Relaxed structures: I4/mmm Na3PaF8(110) on I-42d CuGaS2(110)

1 cell of Na3PaF8(110) on 1 of CuGaS2(110), with [1-11] along [1-11]; the film is strained by −1.1% and −2.3% in the plane and +1.6% along its normal. The learned potential PET-MAD placed the film on the substrate, for up to three pairs of terminations. DFT then relaxed up to 6 Å on each side of the interface, with the rest of the substrate held and the rest of the film rigid, and the same atoms of each slab alone.

The interface (12 Cu, 40 F, 12 Ga, 15 Na, 5 Pa and 24 S atoms), relaxed in r2SCAN+rVV10:
108
Lattice="6.4373 0 0 -2.0646 6.0972 0 0 0 56" pbc="T T F"
S 3.248 2.337 6.854
S -1.048 5.406 7.178
Ga 2.928 0.373 7.699
Cu 5.068 3.237 7.707
Cu 2.353 2.87 8.875
S 0.088 2.283 9.086
S 2.195 5.25 9.053
Ga 4.312 6.092 9.051
S 3.263 2.287 10.92
Ga -1.013 3.061 10.93
S -1.018 5.346 10.937
Cu 1.143 6.093 10.915
Cu 0 0 12.806
S 0.029 2.285 12.808
Ga 2.186 3.049 12.806
S 2.218 5.337 12.804
Ga 3.219 0 14.682
S 3.25 2.288 14.683
Cu -1.032 3.049 14.682
S -1.003 5.334 14.68
Ga 0 0 16.557
S 0.031 2.288 16.556
Cu 2.186 3.049 16.557
S 2.216 5.334 16.559
Cu 3.219 0 18.433
S 3.248 2.285 18.431
Ga -1.032 3.049 18.433
S -1.001 5.337 18.435
Cu 0 0 20.309
S 0.029 2.285 20.311
Ga 2.186 3.049 20.309
S 2.218 5.337 20.307
Ga 3.219 0 22.185
S 3.25 2.288 22.186
Cu -1.032 3.049 22.185
S -1.003 5.334 22.183
Ga 0.011 0.01 24.05
S 0.007 2.292 24.06
Cu 2.173 3.041 24.078
S 2.231 5.338 24.071
Ga 5.343 3.036 25.939
S -0.893 5.32 25.872
S 3.183 2.289 26.007
Cu 1.295 6.088 26.038
Cu 6.174 0.156 27.239
Ga 1.972 3.246 27.71
S -0.088 2.302 27.829
S 2.246 5.411 28.003
F 2.394 2.581 29.531
Na 2.58 0.306 29.786
F 0.225 4.218 30.153
F 1.516 1.132 31.513
Pa 1.443 3.367 31.645
F 3.512 3.969 31.591
F 1.629 5.606 31.692
Na 5.807 0.223 31.811
F -0.52 2.475 31.871
F 2.442 2.582 33.45
F 0.494 4.145 33.469
Na 2.526 0.304 33.611
Na 4.692 3.32 33.604
F -1.75 5.656 33.748
F 4.694 1.006 33.816
Pa 5.741 0.279 35.591
F 1.381 0.996 35.572
F -0.656 2.478 35.572
Na 1.489 3.33 35.553
F 3.663 4.176 35.556
F 1.612 5.636 35.604
F 4.701 1.033 37.382
F -1.72 5.631 37.389
Na 2.521 0.281 37.513
Na 4.713 3.331 37.51
F 2.537 2.576 37.64
F 0.449 4.083 37.637
Na 5.742 0.283 39.439
F 1.499 1.12 39.44
F -0.603 2.639 39.437
Pa 1.492 3.33 39.438
F 3.587 4.028 39.439
F 1.479 5.538 39.44
F 2.531 2.582 41.243
F 0.45 4.081 41.236
Na 2.526 0.283 41.365
Na 4.708 3.33 41.367
F 4.7 1.034 41.491
F -1.714 5.625 41.495
Pa 5.743 0.281 43.292
F 1.401 0.98 43.294
F -0.707 2.49 43.294
Na 1.49 3.331 43.293
F 3.685 4.169 43.294
F 1.584 5.688 43.291
F 4.724 1.036 45.119
F -1.74 5.624 45.121
Na 2.52 0.285 45.295
Na 4.707 3.331 45.337
F 2.489 2.561 45.492
F 0.486 4.106 45.488
Na 5.744 0.283 46.984
F 1.382 1.026 47.268
F -0.572 2.586 47.283
Pa 1.485 3.336 47.328
F 3.548 4.077 47.293
F 1.596 5.642 47.266
Na 2.525 0.294 48.966
F 2.45 2.465 49.087
F 0.495 4.219 49.069

The strained slab of I4/mmm Na3PaF8(110) alone (40 F, 15 Na and 5 Pa atoms), relaxed in r2SCAN+rVV10:
60
Lattice="6.4373 0 0 -2.0646 6.0972 0 0 0 33.6" pbc="T T F"
F 2.498 2.466 7.209
F 0.54 4.203 7.202
Na 2.544 0.286 7.279
Pa 1.514 3.336 8.932
F 1.412 1.05 8.999
F -0.529 2.585 8.993
F 3.555 4.092 8.996
F 1.61 5.622 8.999
Na 5.761 0.29 9.296
F 2.508 2.571 10.76
F 0.518 4.098 10.76
Na 4.732 3.337 10.918
Na 2.544 0.286 10.966
F 4.743 1.032 11.166
F -1.719 5.642 11.168
F -0.642 2.487 12.945
Na 1.512 3.336 12.886
F 3.666 4.186 12.948
F 1.624 5.657 12.949
Pa 5.761 0.288 12.976
F 1.398 1.014 12.952
F 4.718 1.039 14.763
F -1.703 5.637 14.77
Na 2.538 0.288 14.894
Na 4.73 3.338 14.891
F 2.554 2.582 15.021
F 0.466 4.089 15.018
Na 5.759 0.289 16.82
F 1.516 1.126 16.821
F -0.586 2.646 16.818
Pa 1.51 3.336 16.819
F 3.604 4.035 16.82
F 1.496 5.545 16.821
F 2.548 2.588 18.624
F 0.467 4.088 18.617
Na 2.544 0.289 18.746
Na 4.725 3.336 18.748
F 4.717 1.041 18.872
F -1.697 5.631 18.875
Pa 5.76 0.288 20.673
F 1.418 0.986 20.675
F -0.69 2.496 20.675
Na 1.508 3.338 20.674
F 3.702 4.175 20.675
F 1.601 5.694 20.672
F 4.741 1.042 22.5
F -1.723 5.631 22.503
Na 2.537 0.292 22.676
Na 4.724 3.338 22.718
F 2.506 2.567 22.873
F 0.503 4.113 22.869
Na 5.761 0.29 24.365
F 1.399 1.032 24.649
F 1.613 5.648 24.647
F -0.555 2.592 24.664
Pa 1.502 3.343 24.709
F 3.565 4.083 24.674
Na 2.542 0.3 26.347
F 2.467 2.472 26.468
F 0.513 4.226 26.45
